Relaxed point defects in Na2PdS2 (Cmc21)

Each is one defect in a periodic cell, named by the atoms that it adds and removes. Nearby atoms may have rearranged, and its site needn't be the most stable one. Unless it was free, the lattice is the bulk crystal's, which may come from another functional.

One S vacancy (Na20Pd10S19, charge +2), relaxed in r2SCAN:
49
Lattice="-8.8805 -5.1631 0 8.8805 -5.1631 0 0 0 10.8668" pbc="T T T"
Na -1.748 -4.426 0.002
Na 1.755 -4.424 -0.001
S 0.004 -2.119 0.089
Na -3.508 -6.933 2.266
Na 3.52 -6.922 2.26
Na 0.004 -6.769 2.298
Na -1.905 -1.877 2.278
Na 1.91 -1.872 2.281
S -5.374 -4.688 2.791
S -1.802 -4.668 2.817
S 1.806 -4.659 2.813
S 5.377 -4.694 2.796
Pd 0.003 -3.744 4.046
Pd -1.771 -8.961 4.07
Pd 1.779 -8.953 4.064
Pd -3.573 -3.792 4.097
Pd 3.579 -3.784 4.094
S 0.004 -8.003 5.146
S -1.781 -2.862 5.323
S 1.786 -2.866 5.331
S -3.5 -8.131 5.359
S 3.508 -8.132 5.36
Na -5.308 -5.899 5.443
Na 5.313 -5.898 5.444
Na -1.772 -5.848 5.446
Na 1.779 -5.844 5.445
Na 0.009 -0.693 5.534
Na -1.789 -8.565 7.731
Na 1.794 -8.558 7.734
Na 0.007 -3.408 7.709
Na -3.524 -3.436 7.757
Na 3.529 -3.435 7.751
S -5.308 -5.723 8.229
S -1.771 -5.69 8.238
S 1.781 -5.684 8.24
S 5.32 -5.725 8.228
S 0.008 -0.504 8.262
Pd -3.539 -6.562 9.539
Pd 0.004 -6.553 9.534
Pd 3.548 -6.56 9.539
Pd -1.775 -1.375 9.548
Pd 1.787 -1.372 9.553
Na 0.004 -9.572 10.789
S -3.551 -2.234 10.834
S 3.561 -2.231 10.838
S -1.749 -7.414 10.865
S 1.756 -7.419 10.859
Na -5.31 -4.429 10.859
Na 5.328 -4.434 10.861

One S vacancy (Na20Pd10S19, charge -1, atomic moments summing to 0.8 μB), loosely relaxed in r2SCAN:
49
Lattice="-8.8805 -5.1631 0 8.8805 -5.1631 0 0 0 10.8668" pbc="T T T"
Na 0.006 -9.591 0.02
Na -5.306 -4.473 0.046
Na 5.311 -4.473 0.049
Na -1.756 -4.446 0.005
Na 1.763 -4.445 0.005
S 0.002 -2.175 0.098
Na -3.526 -6.978 2.345
Na 3.532 -6.979 2.347
Na 0.01 -6.92 2.391
Na -1.891 -1.849 2.355
Na 1.9 -1.846 2.35
S -5.37 -4.74 2.79
S -1.81 -4.725 2.769
S 1.821 -4.718 2.769
S 5.375 -4.741 2.791
Pd -1.698 -8.959 4.044
Pd 1.702 -8.963 4.042
Pd 0.004 -3.791 4.022
Pd -3.588 -3.812 4.052
Pd 3.599 -3.81 4.056
S 0.005 -8.071 5.311
S -1.77 -2.879 5.305
S 1.779 -2.887 5.313
S -3.629 -8.028 5.43
S 3.643 -8.029 5.43
Na -1.796 -5.903 5.405
Na 1.806 -5.904 5.4
Na -5.367 -5.829 5.439
Na 5.376 -5.827 5.444
Na 0.007 -0.666 5.445
Na -1.775 -8.519 7.646
Na 1.785 -8.52 7.64
Na 0.005 -3.356 7.64
Na -3.549 -3.353 7.699
Na 3.56 -3.352 7.699
S -1.783 -5.607 8.232
S 1.793 -5.612 8.23
S -5.345 -5.645 8.272
S 5.351 -5.642 8.276
S 0.004 -0.463 8.281
Pd -3.546 -6.547 9.515
Pd 0.004 -6.532 9.495
Pd 3.551 -6.549 9.517
Pd -1.765 -1.365 9.573
Pd 1.772 -1.37 9.571
S -1.756 -7.438 10.804
S 1.76 -7.439 10.805
S -3.566 -2.289 10.815
S 3.571 -2.293 10.812

One Pd vacancy (Na20Pd9S20, charge -2), relaxed in r2SCAN:
49
Lattice="-8.8805 -5.1631 0 8.8805 -5.1631 0 0 0 10.8668" pbc="T T T"
S -1.941 -7.48 0.003
S 1.943 -7.478 0.006
Na -5.297 -4.482 0.059
Na 5.3 -4.483 0.058
Na 0.001 -6.971 2.096
Na -3.558 -7.034 2.234
Na 3.562 -7.034 2.234
Na -1.754 -1.829 2.24
Na 1.756 -1.832 2.235
S 0 -9.839 2.797
S -1.774 -4.713 2.786
S 1.775 -4.714 2.787
S -5.324 -4.783 2.87
S 5.322 -4.78 2.87
Pd 0.001 -3.762 4.026
Pd -1.777 -8.948 4.08
Pd 1.78 -8.948 4.079
Pd -3.543 -3.787 4.061
Pd 3.544 -3.787 4.063
S -1.757 -2.82 5.291
S 1.76 -2.828 5.299
S -3.562 -8.062 5.361
S 3.565 -8.062 5.36
S 0.002 -8.026 5.36
Na -1.799 -5.845 5.439
Na 1.798 -5.845 5.44
Na -5.298 -5.841 5.515
Na 5.298 -5.84 5.515
Na 0.005 -0.647 5.506
Na -3.617 -3.33 7.731
Na 3.621 -3.33 7.736
Na 0.007 -3.534 7.777
Na -1.728 -8.323 7.983
Na 1.738 -8.321 7.986
S -2.043 -5.508 8.106
S 2.055 -5.509 8.107
S -5.432 -5.604 8.275
S 5.438 -5.606 8.275
S 0.004 -0.404 8.281
Pd -3.64 -6.528 9.512
Pd 3.646 -6.529 9.514
Pd -1.726 -1.396 9.551
Pd 1.731 -1.396 9.55
Na -1.727 -4.637 10.736
Na 1.734 -4.638 10.739
Na 0.005 -9.463 10.839
S 0.002 -2.395 10.837
S -3.488 -2.321 10.825
S 3.493 -2.322 10.821

One Pd vacancy (Na20Pd9S20, charge -1, atomic moments summing to 0.7 μB), relaxed in r2SCAN:
49
Lattice="-8.8805 -5.1631 0 8.8805 -5.1631 0 0 0 10.8668" pbc="T T T"
Na 0.007 -9.544 -0.001
S -1.902 -7.497 0.023
S 1.907 -7.492 0.031
Na -5.29 -4.5 0.06
Na 5.295 -4.502 0.061
Na 0.002 -6.968 2.201
Na -3.552 -7.017 2.273
Na 3.559 -7.016 2.282
Na -1.758 -1.813 2.268
Na 1.761 -1.814 2.265
S -0.001 -9.838 2.813
S -1.778 -4.698 2.775
S 1.78 -4.695 2.777
S -5.327 -4.76 2.86
S 5.327 -4.753 2.861
Pd 0.001 -3.761 4.028
Pd -1.777 -8.949 4.092
Pd 1.779 -8.95 4.09
Pd -3.545 -3.784 4.063
Pd 3.547 -3.783 4.067
S -1.759 -2.837 5.304
S 1.761 -2.844 5.311
S -3.562 -8.066 5.376
S 3.565 -8.064 5.369
S 0.003 -8.031 5.374
Na -1.794 -5.857 5.401
Na 1.794 -5.856 5.403
Na -5.303 -5.848 5.497
Na 5.304 -5.846 5.499
Na 0.003 -0.662 5.497
Na 0.006 -3.431 7.734
Na -3.612 -3.328 7.713
Na 3.61 -3.327 7.714
Na -1.725 -8.394 7.894
Na 1.731 -8.396 7.889
S -1.988 -5.512 8.103
S 1.998 -5.514 8.106
S -5.362 -5.626 8.282
S 5.367 -5.628 8.284
S 0.003 -0.425 8.281
Pd -3.517 -6.546 9.507
Pd 3.523 -6.544 9.513
Pd -1.765 -1.392 9.544
Pd 1.768 -1.392 9.541
Na -1.719 -4.571 10.764
Na 1.727 -4.571 10.765
S -3.54 -2.305 10.804
S 0.002 -2.343 10.827
S 3.545 -2.305 10.799

One interstitial S atom (Na20Pd10S21, charge -2), loosely relaxed in r2SCAN:
51
Lattice="-8.8805 -5.1631 0 8.8805 -5.1631 0 0 0 10.8668" pbc="T T T"
Na 0.067 -9.674 0.012
Na 1.787 -4.556 0.046
Na -1.843 -4.55 0.064
Na 5.403 -4.544 0.064
Na 1.732 -2.033 2.133
Na -3.432 -7.147 2.167
Na -1.923 -1.976 2.164
Na 0.087 -7.214 2.522
Na 3.459 -7.17 2.519
S -4.639 -4.789 2.559
S 8.215 -4.836 2.584
S -7.005 -4.609 2.695
S -1.575 -4.765 2.817
S 1.763 -4.77 2.835
S 5.112 -4.766 2.813
Pd -2.032 -8.94 4.074
Pd -3.299 -3.765 4.089
Pd 0.069 -3.778 4.135
Pd 3.469 -3.778 4.124
Pd 1.78 -8.521 4.74
Na -5.404 -5.729 5.217
Na 0.075 -0.564 5.212
S -3.707 -7.997 5.448
S -0.348 -8.027 5.45
S 3.905 -8.018 5.466
Na -1.878 -5.833 5.5
Na 1.763 -5.82 5.527
Na 5.434 -5.822 5.502
S -1.629 -2.841 5.47
S 1.77 -2.815 5.453
Na 1.781 -8.511 7.688
Na 0.02 -3.323 7.742
Na 3.535 -3.325 7.733
Na -1.81 -8.489 7.754
Na -3.512 -3.331 7.763
S -5.335 -5.613 8.225
S 0.02 -0.44 8.23
S -1.797 -5.559 8.273
S 1.78 -5.574 8.251
S 5.359 -5.551 8.273
Pd -3.56 -6.558 9.478
Pd -0.003 -6.527 9.472
Pd 3.563 -6.527 9.47
Pd -1.759 -1.389 9.477
Pd 1.78 -1.423 9.467
S -1.767 -7.484 10.733
S 1.779 -7.447 10.73
S 0 -2.396 10.711
S 3.555 -2.385 10.724
S -3.554 -2.322 10.722
Na -5.387 -4.502 10.843

One interstitial S atom (Na20Pd10S21, charge -1, atomic moments summing to 0.7 μB), loosely relaxed in r2SCAN:
51
Lattice="-8.8805 -5.1631 0 8.8805 -5.1631 0 0 0 10.8668" pbc="T T T"
Na -1.804 -4.539 0.038
Na 1.783 -4.548 0.023
Na 5.364 -4.537 0.044
Na -1.902 -1.957 2.147
Na -3.465 -7.128 2.158
Na 1.716 -2.007 2.155
Na 0.069 -7.173 2.457
Na 3.48 -7.124 2.451
S -4.689 -4.765 2.588
S 8.259 -4.818 2.596
S -1.587 -4.761 2.795
S 1.768 -4.763 2.814
S 5.123 -4.756 2.796
S -6.99 -4.548 2.876
Pd -2.039 -8.946 4.044
Pd -3.288 -3.769 4.063
Pd 0.067 -3.774 4.106
Pd 3.474 -3.77 4.103
Pd 1.79 -8.481 4.838
Na -5.374 -5.764 5.277
Na 0.047 -0.598 5.253
S -3.704 -8.006 5.438
S -0.368 -8.045 5.411
S -4.942 -2.873 5.437
S 1.768 -2.824 5.429
Na -1.878 -5.827 5.489
Na 5.445 -5.813 5.494
Na 1.77 -5.732 5.523
S -1.623 -2.852 5.456
Na 0.023 -3.341 7.743
Na 3.532 -3.339 7.734
Na -1.819 -8.523 7.763
Na -3.484 -3.363 7.779
Na 1.776 -8.556 7.853
S -5.328 -5.613 8.208
S 1.777 -5.627 8.246
S 0.008 -0.451 8.204
S -1.777 -5.607 8.26
S 5.337 -5.591 8.263
Pd -3.562 -6.562 9.471
Pd -0.002 -6.558 9.488
Pd 3.557 -6.556 9.481
Pd -1.764 -1.396 9.467
Pd 1.778 -1.405 9.454
S -1.787 -7.486 10.737
S 0.008 -2.368 10.706
S 3.539 -2.353 10.726
S -3.542 -2.326 10.727
Na -0.001 -9.67 10.835
S 1.777 -7.478 10.763
Na -5.333 -4.497 10.817

One interstitial Pd atom (Na20Pd11S20, charge +2), loosely relaxed in r2SCAN:
51
Lattice="-8.8805 -5.1631 0 8.8805 -5.1631 0 0 0 10.8668" pbc="T T T"
Na 0.022 -9.619 0.001
Na -1.795 -4.453 -0.001
Pd 3.548 -3.541 1.671
Na 3.549 -6.969 2.227
Na 0.009 -6.933 2.243
Na -1.786 -1.766 2.251
Na -3.388 -6.717 2.383
Na 1.61 -1.551 2.378
S -0.063 -9.745 2.801
S -5.329 -4.642 2.803
S -1.715 -4.581 2.8
S 1.781 -4.653 2.883
S 5.312 -4.654 2.882
Pd -1.806 -8.871 4.109
Pd 1.763 -8.913 4.075
Pd -3.539 -3.749 4.073
Pd 0.024 -3.708 4.115
Pd 3.548 -3.808 4.255
S -0.013 -8.06 5.395
S 3.554 -8.06 5.357
Na -5.331 -5.839 5.446
Na -1.765 -5.838 5.447
S -1.766 -2.89 5.393
Na -0.016 -0.674 5.448
S -3.552 -8.052 5.474
Na 1.749 -5.918 5.498
Na 5.349 -5.914 5.5
S 1.773 -2.893 5.481
Na -1.749 -8.589 7.72
Na 1.797 -8.576 7.714
Na -3.569 -3.409 7.711
Na -0.027 -3.43 7.724
Na 3.56 -3.419 7.729
S -5.326 -5.659 8.224
S -1.773 -5.704 8.236
S 1.776 -5.696 8.231
S 5.339 -5.693 8.231
S 0.008 -0.55 8.239
Pd -3.544 -6.582 9.493
Pd -0.003 -6.589 9.503
Pd 3.554 -6.546 9.529
Pd -1.767 -1.425 9.507
Pd 1.775 -1.427 9.497
S -1.783 -7.435 10.822
S 1.77 -7.427 10.819
Na 1.6 -4.518 10.756
Na 5.504 -4.51 10.752
Na -5.323 -4.39 10.849
S -3.543 -2.253 10.823
S 0.01 -2.275 10.828
S 3.557 -2.135 10.788

One interstitial Pd atom (Na20Pd11S20, charge +1, atomic moments summing to 0.9 μB), loosely relaxed in r2SCAN:
51
Lattice="-8.8805 -5.1631 0 8.8805 -5.1631 0 0 0 10.8668" pbc="T T T"
Pd 3.548 -3.575 1.646
Na 3.551 -6.969 2.225
Na 0.007 -6.94 2.246
Na -1.787 -1.775 2.252
Na -3.406 -6.759 2.378
Na 1.622 -1.594 2.373
S -0.056 -9.764 2.798
S -5.33 -4.654 2.8
S -1.721 -4.602 2.796
S 1.8 -4.699 2.916
S 5.3 -4.697 2.914
Pd -1.799 -8.882 4.113
Pd 1.766 -8.916 4.073
Pd -3.541 -3.755 4.069
Pd 0.021 -3.718 4.114
Pd 3.552 -3.811 4.28
S 3.554 -8.073 5.37
S -0.002 -8.045 5.387
Na -5.331 -5.845 5.443
Na -1.759 -5.83 5.447
S -1.773 -2.877 5.383
Na -0.019 -0.666 5.449
S -3.535 -8.031 5.477
Na 1.761 -5.908 5.503
Na 5.338 -5.906 5.502
S 1.759 -2.872 5.481
Na -1.755 -8.556 7.726
Na 1.792 -8.564 7.728
Na -3.565 -3.401 7.725
Na -0.019 -3.392 7.727
Na 3.558 -3.406 7.735
S -1.754 -5.658 8.233
S 1.78 -5.68 8.24
S 5.331 -5.68 8.238
S -5.326 -5.638 8.213
S -0.012 -0.497 8.235
Pd -3.542 -6.559 9.48
Pd 0 -6.583 9.505
Pd 3.554 -6.559 9.531
Pd -1.772 -1.416 9.506
Pd 1.772 -1.397 9.487
S -1.788 -7.432 10.811
S 1.769 -7.441 10.825
Na 1.602 -4.514 10.758
Na 5.501 -4.511 10.756
Na -5.324 -4.415 10.846
S -3.542 -2.273 10.827
S 0.012 -2.268 10.812
S 3.555 -2.173 10.754
Na 0.021 -9.618 10.858
Na -1.796 -4.454 10.857

S in place of one Na atom (Na19Pd10S21, charge +1), loosely relaxed in r2SCAN:
50
Lattice="-8.8805 -5.1631 0 8.8805 -5.1631 0 0 0 10.8668" pbc="T T T"
Na -1.913 -4.472 0.007
Na 1.881 -4.448 0.005
S -0.017 -1.81 0.144
S -8.46 -4.969 0.807
Na -0.023 -6.875 2.15
Na -3.52 -6.927 2.188
Na 3.513 -6.931 2.227
Na -1.98 -1.854 2.391
Na 2 -1.855 2.377
S 5.299 -4.671 2.728
S -5.286 -4.673 2.775
S -1.767 -4.681 2.793
S 1.773 -4.686 2.794
S 0.024 -9.99 2.868
Pd -1.786 -8.944 3.944
Pd 1.8 -8.982 4.016
Pd -3.541 -3.783 4.067
Pd 0.007 -3.766 4.053
Pd 3.562 -3.791 4.052
S -3.499 -8.098 5.306
S -0.006 -8.129 5.31
S 3.521 -8.082 5.318
S -1.776 -2.861 5.33
S 1.798 -2.885 5.336
Na -5.291 -5.89 5.412
Na -1.748 -5.88 5.435
Na 1.75 -5.885 5.437
Na 5.308 -5.87 5.407
Na 0.018 -0.733 5.514
Na -0.011 -3.393 7.572
Na -3.574 -3.398 7.723
Na 3.569 -3.402 7.718
Na 1.718 -8.541 7.834
Na -1.738 -8.547 7.86
S -5.39 -5.687 8.174
S 5.356 -5.729 8.181
S -1.789 -5.575 8.222
S 1.784 -5.583 8.228
S -0.026 -0.519 8.197
Pd -3.579 -6.497 9.469
Pd -0.008 -6.462 9.507
Pd 3.556 -6.52 9.492
Pd -1.775 -1.35 9.538
Pd 1.744 -1.368 9.481
S -1.8 -7.366 10.743
S 1.762 -7.335 10.793
Na 5.447 -4.424 10.817
S -3.571 -2.26 10.81
S 3.544 -2.255 10.769
Na -5.484 -4.438 10.86

S in place of one Na atom (Na19Pd10S21, charge -1), relaxed in r2SCAN:
50
Lattice="-8.8805 -5.1631 0 8.8805 -5.1631 0 0 0 10.8668" pbc="T T T"
Na -5.593 -4.488 0.017
Na 5.615 -4.495 0.022
S -0.007 -9.998 1.213
Na 0.001 -7.068 1.984
Na -1.742 -1.832 2.02
Na 1.743 -1.826 2.01
Na -3.584 -6.901 2.207
Na 3.588 -6.897 2.212
S -1.789 -4.699 2.749
S 1.796 -4.691 2.746
S -5.388 -4.592 2.817
S 5.392 -4.589 2.822
S 0 -9.887 3.228
Pd 0.004 -3.769 3.999
Pd -3.544 -3.736 4.033
Pd 3.55 -3.734 4.038
Pd -1.781 -8.827 4.201
Pd 1.787 -8.83 4.197
S -1.754 -2.896 5.311
S 1.761 -2.891 5.31
S -3.641 -7.961 5.4
S 3.648 -7.955 5.386
Na -5.367 -5.801 5.44
Na -1.788 -5.839 5.388
Na 1.794 -5.837 5.383
Na 5.376 -5.8 5.441
S 0.006 -8.012 5.552
Na 0.002 -0.798 5.614
Na 0.016 -3.445 7.752
Na -3.574 -3.34 7.752
Na 3.582 -3.339 7.758
Na -1.712 -8.544 7.878
Na 1.713 -8.547 7.888
S -1.802 -5.608 8.139
S 1.824 -5.613 8.139
S -5.404 -5.567 8.224
S 5.42 -5.577 8.226
S 0.007 -0.569 8.255
Pd -3.575 -6.471 9.44
Pd 0.008 -6.492 9.407
Pd 3.591 -6.479 9.446
Pd -1.754 -1.485 9.472
Pd 1.771 -1.478 9.471
S 0.01 -2.627 10.571
S -1.794 -7.371 10.659
S 1.803 -7.37 10.667
Na -1.873 -4.525 10.816
Na 1.899 -4.522 10.811
S -3.593 -2.308 10.77
S 3.609 -2.306 10.763

S in place of one Na atom (Na19Pd10S21, charge -3), relaxed in r2SCAN:
50
Lattice="-8.8805 -5.1631 0 8.8805 -5.1631 0 0 0 10.8668" pbc="T T T"
Na -1.657 -4.614 0.126
Na 1.686 -4.602 0.116
Na 0.006 -9.249 0.578
S -0.003 -6.886 2.19
Na -1.944 -1.78 2.205
Na 1.94 -1.775 2.209
Na -2.834 -7.056 2.275
Na 2.835 -7.045 2.289
S -5.358 -4.605 2.78
S 5.346 -4.609 2.775
S -1.867 -4.509 2.89
S 1.846 -4.505 2.88
S -0.003 -10.311 3.102
Pd -0.008 -3.693 4.127
Pd -3.618 -3.616 4.116
Pd 3.603 -3.626 4.106
Pd -1.735 -9.058 4.173
Pd 1.724 -9.05 4.174
Na -1.625 -5.938 5.266
Na 1.601 -5.931 5.268
S -3.441 -7.974 5.43
S 3.426 -7.954 5.426
Na -5.294 -5.848 5.367
Na 5.285 -5.843 5.372
S -1.796 -2.882 5.466
S 1.786 -2.882 5.458
S -0.007 -8.29 5.583
Na -0.006 -0.792 5.673
Na 1.774 -8.53 7.747
Na -3.576 -3.393 7.709
Na 3.577 -3.385 7.704
Na -1.769 -8.53 7.752
Na -0.001 -3.379 7.777
S -5.472 -5.604 8.135
S -1.768 -5.589 8.093
S 1.782 -5.584 8.098
S 5.477 -5.597 8.141
S 0.004 -0.411 8.394
Pd -3.598 -6.559 9.289
Pd 3.605 -6.562 9.291
Pd 0.007 -6.519 9.346
Pd -1.754 -1.404 9.533
Pd 1.758 -1.404 9.535
S -1.849 -7.398 10.549
S 1.857 -7.394 10.557
S -3.57 -2.377 10.685
S 3.575 -2.365 10.696
Na -5.3 -4.52 10.812
Na 5.3 -4.518 10.81
S 0.001 -2.339 10.842

S in place of one Na atom (Na19Pd10S21, charge -2, atomic moments summing to 0.7 μB), relaxed in r2SCAN:
50
Lattice="-8.8805 -5.1631 0 8.8805 -5.1631 0 0 0 10.8668" pbc="T T T"
Na 0.023 -9.107 0.796
Na -1.96 -1.726 2.161
Na 1.946 -1.711 2.164
Na -2.839 -7.006 2.276
Na 2.919 -6.96 2.271
S -1.875 -4.412 2.722
S 1.845 -4.39 2.713
S -5.407 -4.555 2.754
S 5.365 -4.579 2.766
S 0.059 -7.131 2.881
S -0.02 -0.048 3.171
Pd -0.015 -3.68 4.032
Pd -3.634 -3.659 4.056
Pd 3.6 -3.658 4.059
Pd -1.728 -9.075 4.204
Pd 1.678 -9.03 4.181
Na -1.58 -6.002 5.157
Na 1.575 -5.978 5.155
Na -5.322 -5.86 5.344
S -3.496 -8.008 5.405
S 3.468 -7.997 5.401
Na 5.293 -5.868 5.371
S -1.818 -2.965 5.418
S 1.786 -2.947 5.413
S -0.021 -8.453 5.728
Na -0.025 -0.891 5.683
Na -3.572 -3.39 7.669
Na 0.005 -3.398 7.748
Na 3.571 -3.383 7.659
Na -1.798 -8.569 7.823
Na 1.797 -8.571 7.812
S -1.781 -5.598 8.076
S 1.795 -5.598 8.072
S -5.402 -5.64 8.157
S 5.418 -5.633 8.16
S 0.01 -0.494 8.364
Pd 0.008 -6.502 9.348
Pd 3.581 -6.526 9.344
Pd -3.566 -6.529 9.35
Pd -1.763 -1.404 9.539
Pd 1.777 -1.407 9.543
S -1.798 -7.402 10.58
S 1.818 -7.39 10.579
S -3.616 -2.298 10.727
S 3.626 -2.297 10.736
Na -5.318 -4.479 10.813
Na -1.754 -4.486 10.811
Na 1.762 -4.481 10.808
Na 5.332 -4.479 10.816
S 0.002 -2.308 10.833

S in place of one Pd atom (Na20Pd9S21, charge +2), loosely relaxed in r2SCAN:
50
Lattice="-8.8805 -5.1631 0 8.8805 -5.1631 0 0 0 10.8668" pbc="T T T"
Na -5.304 -4.482 -0.001
Na -1.776 -4.395 0.038
Na 1.789 -4.391 0.039
Na 0.007 -9.704 0.052
Na -3.579 -6.901 2.331
Na 3.583 -6.898 2.342
Na -1.761 -1.764 2.276
Na 1.765 -1.764 2.282
Na -0.002 -6.96 2.381
S 0.002 -9.855 2.83
S -1.774 -4.663 2.795
S 1.774 -4.661 2.794
S -5.342 -4.612 2.786
S 5.344 -4.61 2.783
Pd -1.774 -8.946 4.092
Pd 1.779 -8.946 4.094
Pd -3.553 -3.764 4.065
Pd 0.001 -3.797 4.09
Pd 3.557 -3.765 4.064
S -3.552 -8.056 5.377
S 0.002 -8.093 5.4
S 3.558 -8.052 5.376
Na -5.325 -5.868 5.443
Na -1.77 -5.901 5.393
Na 1.77 -5.898 5.394
Na 5.333 -5.865 5.443
S -1.785 -2.956 5.401
S 1.79 -2.951 5.398
Na 0.004 -0.743 5.435
Na -1.787 -8.646 7.669
Na 1.788 -8.64 7.661
Na -3.588 -3.336 7.696
Na 0.005 -3.31 7.686
Na 3.599 -3.334 7.694
S -1.687 -5.727 8.248
S -5.247 -5.644 8.248
S 0.004 -0.495 8.248
S 1.699 -5.723 8.252
S 5.255 -5.646 8.251
Pd -3.446 -6.565 9.507
Pd 3.454 -6.567 9.509
Pd -1.808 -1.382 9.498
Pd 1.816 -1.381 9.495
S 0.006 -6.313 9.665
S -1.735 -7.471 10.785
S 1.741 -7.463 10.793
S 0.004 -2.264 10.756
S -3.607 -2.242 10.785
S 3.613 -2.239 10.782
Na 5.306 -4.483 10.865

S in place of one Pd atom (Na20Pd9S21, charge +1, atomic moments summing to 0.7 μB), loosely relaxed in r2SCAN:
50
Lattice="-8.8805 -5.1631 0 8.8805 -5.1631 0 0 0 10.8668" pbc="T T T"
Na 0.007 -9.65 0.028
Na -5.299 -4.485 0.011
Na 5.302 -4.486 0.011
Na -1.746 -4.449 0.005
Na 1.748 -4.447 0.005
Na 0.001 -6.956 2.342
Na -3.573 -6.937 2.319
Na 3.576 -6.935 2.322
Na -1.765 -1.777 2.283
Na 1.77 -1.777 2.285
S 0.002 -9.847 2.818
S -5.333 -4.662 2.808
S -1.775 -4.669 2.796
S 1.776 -4.668 2.796
S 5.335 -4.662 2.806
Pd -1.775 -8.945 4.088
Pd 1.78 -8.943 4.088
Pd -3.551 -3.772 4.075
Pd 0.002 -3.784 4.08
Pd 3.555 -3.775 4.075
S -3.551 -8.061 5.38
S 0.003 -8.065 5.386
S 3.556 -8.057 5.378
Na -5.322 -5.871 5.443
Na -1.777 -5.883 5.404
Na 1.78 -5.878 5.41
Na 5.331 -5.867 5.444
S -1.775 -2.914 5.383
S 1.781 -2.913 5.382
Na 0.003 -0.716 5.438
Na -1.767 -8.577 7.71
Na 1.775 -8.576 7.706
Na -3.574 -3.349 7.705
Na 0.007 -3.321 7.693
Na 3.579 -3.347 7.705
S -1.764 -5.669 8.221
S 1.775 -5.667 8.226
S -5.284 -5.642 8.245
S 5.293 -5.641 8.246
S 0.005 -0.467 8.245
Pd -3.498 -6.56 9.509
Pd 3.507 -6.56 9.511
Pd -1.785 -1.377 9.504
Pd 1.792 -1.379 9.504
S 0.005 -6.419 9.577
S -1.8 -7.47 10.835
S 1.806 -7.464 10.84
S -3.571 -2.266 10.787
S 0.002 -2.267 10.781
S 3.578 -2.266 10.785

Na in place of one S atom (Na21Pd10S19, charge +3), relaxed in r2SCAN:
50
Lattice="-8.8805 -5.1631 0 8.8805 -5.1631 0 0 0 10.8668" pbc="T T T"
Na 0.013 -9.623 0.047
Na -5.254 -4.468 0.051
Na 5.261 -4.475 0.052
Na -3.531 -6.912 2.222
Na 3.536 -6.913 2.225
Na -0.002 -6.85 2.161
Na -1.781 -1.787 2.228
Na 1.78 -1.777 2.234
S -5.376 -4.615 2.812
S -1.814 -4.639 2.782
S 1.818 -4.637 2.791
S 5.373 -4.619 2.813
S -0.002 -9.85 2.917
Pd -1.703 -8.875 4.009
Pd 1.699 -8.864 4.003
Pd -3.609 -3.723 4.044
Pd 3.612 -3.717 4.042
Pd 0.002 -3.805 4.06
S -1.786 -2.918 5.335
S 1.793 -2.911 5.341
S -3.439 -8.116 5.41
S 3.441 -8.107 5.406
Na -5.396 -5.891 5.381
Na 5.395 -5.904 5.377
Na -2.065 -5.733 5.351
Na 2.069 -5.724 5.369
Na -0.001 -0.829 5.403
Na 0.008 -7.715 6.525
Na -3.477 -3.472 7.639
Na 3.482 -3.459 7.638
Na 0.014 -3.42 7.648
S -5.242 -5.783 8.145
S -1.729 -5.845 8.116
S 1.736 -5.829 8.126
S 5.253 -5.797 8.139
S 0.009 -0.338 8.127
Na -2.142 -8.734 8.154
Na 2.152 -8.721 8.157
Pd -1.777 -1.345 9.403
Pd 1.789 -1.337 9.41
Pd 0.002 -6.65 9.486
Pd -3.538 -6.597 9.48
Pd 3.544 -6.588 9.484
S 0.004 -2.162 10.71
S -1.785 -7.455 10.823
S 1.789 -7.441 10.826
Na -1.752 -4.455 10.803
Na 1.75 -4.451 10.804
S -3.512 -2.229 10.751
S 3.519 -2.221 10.757

Na in place of one S atom (Na21Pd10S19, charge -1), relaxed in r2SCAN:
50
Lattice="-8.8805 -5.1631 0 8.8805 -5.1631 0 0 0 10.8668" pbc="T T T"
Na -1.752 -4.404 0.009
Na 1.76 -4.408 0.012
Na -5.306 -4.473 0.082
Na 5.312 -4.468 0.072
S 0.002 -1.999 0.288
Na -0.033 -10.067 2.072
Na -3.495 -7.012 2.395
Na 3.497 -7.024 2.41
Na -2.101 -2.038 2.388
Na 2.099 -2.023 2.393
Na 0.01 -6.834 2.452
S -5.421 -4.767 2.834
S -1.849 -4.791 2.76
S 1.865 -4.782 2.766
S 5.432 -4.771 2.827
Pd 1.658 -8.995 4.036
Pd 0.002 -3.827 3.987
Pd -1.695 -8.966 4.082
Pd -3.598 -3.865 4.081
Pd 3.625 -3.86 4.078
S -1.768 -2.918 5.276
S 1.783 -2.925 5.275
S 0.011 -8.053 5.375
Na -1.81 -5.919 5.422
Na 1.841 -5.931 5.408
Na 0.008 -0.699 5.408
S -3.71 -7.991 5.495
S 3.74 -8.007 5.505
Na -5.412 -5.812 5.488
Na 5.417 -5.823 5.492
Na -1.839 -8.499 7.522
Na 1.852 -8.508 7.51
Na 0.011 -3.435 7.5
Na -3.519 -3.33 7.739
Na 3.53 -3.338 7.727
S -1.802 -5.577 8.248
S 1.81 -5.589 8.236
S 0.006 -0.638 8.169
S -5.362 -5.659 8.307
S 5.368 -5.641 8.308
Pd -3.541 -6.539 9.54
Pd 0.005 -6.479 9.509
Pd 3.55 -6.537 9.534
Pd -1.75 -1.362 9.616
Pd 1.757 -1.371 9.616
Na 0.013 -9.345 10.185
S -1.745 -7.417 10.843
S 1.76 -7.413 10.837
S -3.584 -2.268 10.851
S 3.588 -2.273 10.852
